Relaxed surfaces of Ca3YbS4 (Pmmm)

Miller indices refer to the conventional cell with roughly a = 4.0 Å, b = 5.7 Å, c = 8.1 Å. A slab's termination, or an adsorbate's site, needn't be the most stable one. Unless it was free, the lattice is the bulk crystal's, which may come from another functional.

A (010) slab (9 Ca, 12 S and 3 Yb atoms), relaxed in r2SCAN with the first 8 atoms held:
24
Lattice="4.0067 0 0 0 8.0201 0 0 0 29.4065" pbc="T T F"
Ca 0 0 13.287
S 2.003 2.038 13.287
Yb 0 4.01 13.287
S 2.003 5.982 13.287
S 0 0 16.12
Ca 2.003 2.006 16.12
S 0 4.01 16.12
Ca 2.003 6.014 16.12
S 2.003 2.034 7.58
S 2.003 5.986 7.58
Ca 0 0 7.675
Yb 0 4.01 7.743
Ca 2.003 1.999 10.444
Ca 2.003 6.021 10.444
S 0 0 10.453
S 0 4.01 10.47
S 2.003 2.034 18.948
S 2.003 5.986 18.948
Ca 0 0 18.967
Yb 0 4.01 18.958
Ca 2.003 2.003 21.724
Ca 2.003 6.017 21.724
S 0 0 21.832
S 0 4.01 21.785

A (102) slab (12 Ca, 16 S and 4 Yb atoms), relaxed in r2SCAN:
32
Lattice="5.6666 0 0 0 11.3375 0 0 0 23.7894" pbc="T T F"
S 2.833 0.004 7.598
S 0 2.813 7.607
S 2.833 5.675 7.587
Ca 2.833 2.835 7.701
Ca 0 5.673 7.714
S 0 8.532 7.654
Ca 2.833 8.513 7.712
Yb 0 0.006 7.76
Ca 2.833 0.005 10.463
Ca 0 2.847 10.458
S 2.833 2.842 10.484
S 0 5.699 10.505
Ca 2.833 5.678 10.454
Yb 0 8.506 10.468
S 2.833 8.509 10.491
S 0 11.321 10.481
Ca 0 0.004 13.331
S 2.833 0.009 13.305
Ca 2.833 2.845 13.327
S 0 2.868 13.309
Yb 0 5.682 13.321
S 2.833 5.679 13.299
S 0 8.49 13.284
Ca 2.833 8.511 13.336
Yb 0 2.844 16.03
Ca 2.833 0.015 16.088
S 0 5.656 16.135
Ca 2.833 5.675 16.077
Ca 0 8.515 16.076
S 0 0.038 16.183
S 2.833 2.847 16.192
S 2.833 8.513 16.202
